Tetragonal PoAlGaO4 from first principles

This crystal was built from PoAl2S4 (I4/m; itself a constructed crystal) by replacing 50% of the Al by Ga in an ordered pattern, then replacing S by O.

How was it computed?
Structure relaxed by r2SCAN in our DFT code. Also run on that structure: the hybrid HSE06 (our DFT code).

Computing times, on virtual CPUs of a shared AMD EPYC server
Method | k-points | One run
r2SCAN (our DFT code) | 5×5×5 | 34 s on 1 CPU
r2SCAN+D4 (our DFT code) | 5×5×5 | 18 s on 1 CPU
SCAN+rVV10 (VASP) | 5×5×5 | not given
DSH (VASP) | 3×3×3 | not given
HSE06 (our DFT code) | 3×3×3 | 45 s on 1 CPU
One run is the wall time to compute the 7-atom cell from scratch, at fixed geometry with those k-points, plus any analysis of its bands, orbitals and charges, which differs between methods. One run of DSH (VASP) leaves out the run for its permittivity.

An atom moved by 1.2 Å as the cell relaxed, so its bonds may not be those that it was built with. Spin-orbit coupling splits the 6p bands of Po by 2 eV or more, so the gaps, masses and densities of states of a method without it are rough.

Where are the atoms?
The crystal is tetragonal (I-4m2). Its primitive cell in JSON:
{"lattice_angstrom": [[-3.5495, 3.5495, 2.6298], [3.5495, -3.5495, 2.6298], [3.5495, 3.5495, -2.6298]], "species": ["Ga", "Al", "O", "O", "O", "O", "Po"], "fractional": [[0.75, 0.25, 0.5], [0.25, 0.75, 0.5], [0.0103, 0.3341, 0.3238], [0.0103, 0.6866, 0.6762], [0.6659, 0.9897, 0.6762], [0.3134, 0.9897, 0.3238], [0.0, 0.0, 0.0]]}

What does the calculation predict?
Band gap (eV): r2SCAN gives 1.41, HSE06 gives 2.14
Formation energy (eV/atom): r2SCAN gives −1.884
Volume per atom (Å³): r2SCAN gives 18.93
Mean static permittivity: r2SCAN gives 8.5

In r2SCAN the gap is direct; the valence edge is mainly Po p. The hybrid DSH in the program VASP disagrees on the band gap, giving 3.26 eV. Local-orbital PBEsol in the program CP2K disagrees on the band gap, giving 0.85 eV.

What is known of its stability?
At 0 K, r2SCAN finds no imaginary vibration at the zone centre, though the machine-learned potential PET-MAD-S 1.6 finds it unstable, with imaginary vibration at the zone centre (down to 78i cm⁻¹).